Relaxed structures from a DFT study of a free-standing (111) film of 10 cation layers cut from polar orthorhombic (Pca21) ZrO2; polar axis c, bare

They can include metastable forms, forms that only their symmetry keeps from distorting, and reference structures, such as a clean host or a free molecule. Many lattices were held, and may come from another functional. Learned potentials proposed many of the starting structures, and made any amorphous part.

A film (80 O and 40 Zr atoms), relaxed in r2SCAN+rVV10:
120
Lattice="7.1749 0 0 3.5716 6.3778 0 0 0 42.9" pbc="T T F"
O 1.049 0.039 6.983
O 8.723 5.826 7.093
O 3.549 2.468 7.184
O 6.948 2.589 7.604
Zr 1.784 1.651 7.946
Zr 3.474 5.031 7.898
Zr 5.152 1.425 7.976
Zr 7.269 4.641 8.189
O 3.367 0.293 8.702
O 9.052 3.761 8.735
O 5.211 4.415 8.753
O 6.537 0.152 9.144
O 4.728 2.055 9.895
O 1.567 1.513 9.991
O 7.24 4.614 10.284
Zr 3.49 0.499 10.844
Zr 5.373 3.739 10.911
O 3.406 4.526 10.902
Zr 8.881 3.412 11.007
Zr 7.195 0.307 11.123
O 6.971 2.335 11.637
O 5.448 5.826 11.658
O 5.204 0.098 11.773
O 2.953 2.091 12.072
O 8.317 4.077 12.893
O 5.151 3.547 12.967
O 7.232 0.252 13.291
Zr 7.057 2.517 13.814
O 3.4 0.149 13.889
Zr 8.957 5.753 13.918
Zr 5.26 5.439 14.003
Zr 3.586 2.31 14.083
O 5.436 1.474 14.635
O 3.369 4.335 14.629
O 1.6 2.101 14.739
O 6.525 4.099 15.059
O 4.715 6.078 15.889
O 8.728 5.565 15.959
O 3.621 2.254 16.264
Zr 3.451 4.519 16.802
Zr 1.782 1.385 16.901
O 6.972 2.154 16.87
Zr 5.256 1.079 16.992
Zr 7.152 4.319 17.064
O 9.002 3.482 17.615
O 6.937 6.341 17.616
O 5.17 4.096 17.722
O 10.094 6.107 18.046
O 1.551 1.196 18.943
O 4.71 1.707 18.876
O 7.189 4.26 19.25
Zr 3.446 0.147 19.787
Zr 5.351 3.392 19.887
O 3.365 4.159 19.85
Zr 8.823 3.085 19.977
Zr 3.542 6.326 20.047
O 6.933 1.969 20.601
O 5.394 5.488 20.598
O 8.737 6.102 20.707
O 2.915 1.735 21.031
O 5.119 3.202 21.928
O 8.278 3.712 21.862
O 3.583 6.266 22.236
Zr 7.015 2.153 22.775
O 6.934 6.164 22.833
Zr 8.92 5.399 22.873
Zr 3.54 1.952 23.031
Zr 5.218 5.091 22.961
O 5.39 1.117 23.584
O 3.326 3.975 23.584
O 1.56 1.729 23.694
O 6.483 3.741 24.018
O 4.675 5.717 24.846
O 8.686 5.21 24.914
O 3.578 1.893 25.219
O 6.931 1.793 25.821
Zr 3.409 4.157 25.752
Zr 1.742 1.027 25.857
Zr 5.212 0.722 25.951
Zr 7.107 3.962 26.022
O 1.786 3.124 26.57
O 6.893 5.982 26.578
O 5.125 3.732 26.679
O 10.059 5.748 26.995
O 4.669 1.347 27.835
O 1.513 0.843 27.9
O 7.146 3.898 28.206
Zr 5.311 3.036 28.846
O 3.324 3.8 28.813
Zr 6.973 6.174 28.758
Zr 1.608 2.726 28.929
Zr 3.508 5.969 28.989
O 6.884 1.608 29.547
O 5.346 5.129 29.539
O 8.703 5.728 29.651
O 2.88 1.39 29.994
O 8.22 3.333 30.817
O 5.105 2.842 30.899
O 3.552 5.943 31.181
Zr 6.969 1.787 31.718
Zr 8.886 5.031 31.787
O 6.889 5.814 31.766
Zr 5.162 4.755 31.939
Zr 3.526 1.632 32.009
O 3.272 3.644 32.507
O 5.353 0.746 32.55
O 1.53 1.354 32.671
O 6.446 3.382 32.98
O 8.6 4.84 33.801
O 4.631 5.369 33.806
O 3.559 1.613 34.175
Zr 1.708 0.776 34.725
Zr 5.146 0.224 34.827
O 6.851 1.417 34.782
Zr 3.344 3.864 34.829
Zr 6.928 3.629 34.946
O 1.628 2.785 35.501
O 6.801 5.797 35.494
O 5.097 3.357 35.669
O 9.912 5.415 35.917

A film (80 O and 40 Zr atoms), relaxed in r2SCAN+rVV10:
120
Lattice="7.1749 0 0 3.5716 6.3778 0 0 0 43.1" pbc="T T F"
O 8.807 5.27 7.025
O 4.719 6.298 7.213
O 3.509 2.569 7.315
O 7.086 2.548 7.685
Zr 3.369 4.994 7.973
Zr 1.815 1.594 8.06
Zr 5.161 1.892 8.312
Zr 7.357 4.6 8.289
O 3.541 0.323 8.746
O 5.261 4.06 8.754
O 9.065 3.706 9.029
O 6.393 0.196 9.206
O 1.569 1.399 10.096
O 4.614 2.115 10.211
O 7.209 4.662 10.421
Zr 3.481 0.45 10.941
O 3.409 4.556 11.023
Zr 5.392 3.802 11.12
Zr 7.143 0.287 11.221
Zr 8.878 3.36 11.153
O 6.967 2.343 11.73
O 5.429 5.835 11.826
O 5.178 0.118 11.929
O 2.875 2.06 12.238
O 8.28 4.088 13.025
O 5.135 3.534 13.121
O 7.21 0.26 13.412
Zr 7.044 2.51 13.946
O 3.377 0.146 14.07
Zr 8.939 5.754 14.059
Zr 3.559 2.296 14.228
Zr 5.232 5.448 14.162
O 5.421 1.473 14.779
O 3.345 4.334 14.763
O 1.57 2.107 14.896
O 6.497 4.088 15.204
O 4.68 6.084 16.033
O 8.708 5.56 16.104
O 3.599 2.254 16.408
Zr 3.423 4.517 16.945
O 6.947 2.152 17.03
Zr 5.233 1.075 17.136
Zr 1.76 1.387 17.055
Zr 7.126 4.315 17.206
O 8.98 3.479 17.763
O 6.911 6.34 17.759
O 5.143 4.102 17.868
O 10.069 6.103 18.194
O 4.684 1.707 19.021
O 1.529 1.195 19.093
O 7.167 4.26 19.396
Zr 3.425 0.146 19.936
Zr 5.329 3.392 20.035
O 3.343 4.158 20.002
Zr 8.8 3.085 20.127
Zr 10.696 6.324 20.196
O 6.91 1.969 20.749
O 5.373 5.488 20.747
O 8.716 6.103 20.858
O 2.894 1.734 21.181
O 8.258 3.713 22.012
O 5.098 3.204 22.077
O 3.562 6.266 22.386
Zr 6.994 2.154 22.923
Zr 8.899 5.401 23.027
O 6.913 6.165 22.985
Zr 5.197 5.091 23.114
Zr 3.518 1.954 23.182
O 5.37 1.119 23.734
O 3.305 3.976 23.739
O 1.538 1.73 23.845
O 6.465 3.741 24.169
O 4.659 5.717 24.999
O 8.666 5.215 25.068
O 3.558 1.893 25.373
Zr 3.39 4.16 25.909
Zr 1.721 1.029 26.011
O 6.912 1.794 25.974
Zr 5.191 0.725 26.105
Zr 7.086 3.965 26.175
O 1.766 3.128 26.723
O 6.875 5.983 26.736
O 5.107 3.732 26.833
O 10.043 5.75 27.15
O 4.655 1.348 27.992
O 1.495 0.848 28.057
O 7.128 3.897 28.363
Zr 6.957 6.176 28.917
Zr 5.294 3.037 29.006
O 3.308 3.802 28.968
Zr 1.591 2.729 29.088
Zr 3.492 5.972 29.144
O 6.868 1.609 29.709
O 5.33 5.131 29.696
O 8.688 5.727 29.808
O 2.865 1.392 30.153
O 8.207 3.333 30.977
O 5.089 2.845 31.058
O 3.537 5.943 31.34
Zr 6.955 1.788 31.878
Zr 8.871 5.032 31.948
O 6.875 5.814 31.923
Zr 5.147 4.757 32.099
Zr 3.509 1.633 32.168
O 5.337 0.747 32.709
O 3.256 3.645 32.668
O 1.515 1.353 32.83
O 6.432 3.383 33.138
O 8.585 4.841 33.961
O 4.617 5.369 33.967
O 3.543 1.613 34.335
Zr 1.694 0.776 34.886
O 6.838 1.418 34.938
Zr 5.133 0.226 34.985
Zr 3.33 3.864 34.988
Zr 6.913 3.631 35.105
O 1.613 2.786 35.661
O 6.787 5.798 35.654
O 5.082 3.356 35.828
O 9.899 5.417 36.075

A film (80 O and 40 Zr atoms), relaxed in r2SCAN+rVV10:
120
Lattice="7.1749 0 0 3.5716 6.3778 0 0 0 43.1" pbc="T T F"
O 4.58 6.157 7.021
O 3.828 2.769 7.267
O 8.709 5.734 7.356
O 6.831 2.562 7.705
Zr 3.479 4.715 7.951
Zr 5.025 1.405 8.103
Zr 1.259 1.317 8.263
Zr 7.239 4.602 8.35
O 3.256 0.316 8.793
O 8.973 3.57 8.864
O 5.202 4.459 9.022
O 6.805 0.274 9.161
O 4.727 2.004 10.031
O 1.559 1.448 10.293
O 7.261 4.633 10.438
Zr 3.458 0.484 10.984
O 3.361 4.53 10.995
Zr 5.359 3.725 11.071
Zr 8.864 3.383 11.167
Zr 7.173 0.269 11.289
O 6.926 2.338 11.784
O 5.435 5.782 11.843
O 5.189 0.085 11.907
O 2.995 2.102 12.226
O 8.311 4.064 13.047
O 5.127 3.548 13.14
O 7.213 0.249 13.443
O 3.387 0.147 14.045
Zr 7.036 2.517 13.97
Zr 8.935 5.75 14.077
Zr 3.573 2.311 14.243
Zr 5.244 5.434 14.164
O 5.422 1.471 14.794
O 3.348 4.337 14.793
O 1.582 2.094 14.891
O 6.518 4.1 15.216
O 8.71 5.568 16.118
O 4.701 6.077 16.05
O 3.604 2.255 16.426
O 6.956 2.156 17.028
Zr 3.434 4.522 16.962
Zr 1.765 1.387 17.06
Zr 5.24 1.081 17.153
Zr 7.136 4.322 17.225
O 8.986 3.485 17.775
O 6.921 6.343 17.777
O 5.155 4.097 17.881
O 10.079 6.11 18.205
O 4.696 1.71 19.036
O 1.536 1.2 19.102
O 7.174 4.265 19.41
Zr 3.432 0.151 19.949
Zr 5.336 3.397 20.046
O 3.351 4.163 20.008
Zr 8.809 3.089 20.136
Zr 10.703 6.33 20.207
O 6.918 1.975 20.76
O 5.379 5.493 20.758
O 8.724 6.107 20.868
O 2.901 1.741 21.191
O 8.267 3.718 22.021
O 5.105 3.21 22.088
O 3.569 6.272 22.396
Zr 7.002 2.161 22.933
Zr 8.906 5.406 23.035
O 6.92 6.171 22.992
Zr 5.204 5.098 23.123
Zr 3.526 1.96 23.191
O 5.377 1.125 23.743
O 3.312 3.982 23.748
O 1.546 1.736 23.854
O 6.473 3.749 24.177
O 4.666 5.724 25.007
O 8.673 5.221 25.076
O 3.564 1.901 25.381
Zr 3.396 4.167 25.917
Zr 1.728 1.036 26.018
O 6.919 1.802 25.98
Zr 5.199 0.732 26.112
Zr 7.093 3.973 26.182
O 1.772 3.135 26.73
O 6.881 5.992 26.743
O 5.113 3.74 26.84
O 10.049 5.759 27.157
O 4.661 1.357 27.998
O 1.502 0.856 28.064
O 7.135 3.907 28.37
Zr 6.963 6.185 28.924
Zr 5.3 3.046 29.011
O 3.314 3.811 28.974
Zr 1.597 2.738 29.093
Zr 3.499 5.981 29.151
O 6.874 1.619 29.713
O 5.336 5.14 29.702
O 8.694 5.737 29.814
O 2.871 1.403 30.158
O 8.212 3.344 30.982
O 5.096 2.855 31.064
O 3.543 5.954 31.344
Zr 6.961 1.798 31.881
O 6.881 5.826 31.928
Zr 8.877 5.043 31.952
Zr 5.154 4.768 32.105
Zr 3.516 1.645 32.173
O 5.344 0.758 32.714
O 3.263 3.657 32.671
O 1.522 1.365 32.835
O 6.437 3.394 33.144
O 8.591 4.85 33.964
O 4.623 5.381 33.971
O 3.55 1.626 34.34
Zr 1.7 0.789 34.89
O 6.843 1.43 34.943
Zr 5.139 0.236 34.988
Zr 3.335 3.876 34.991
Zr 6.919 3.642 35.111
O 1.619 2.797 35.666
O 6.793 5.809 35.657
O 5.088 3.37 35.833
O 9.903 5.427 36.079
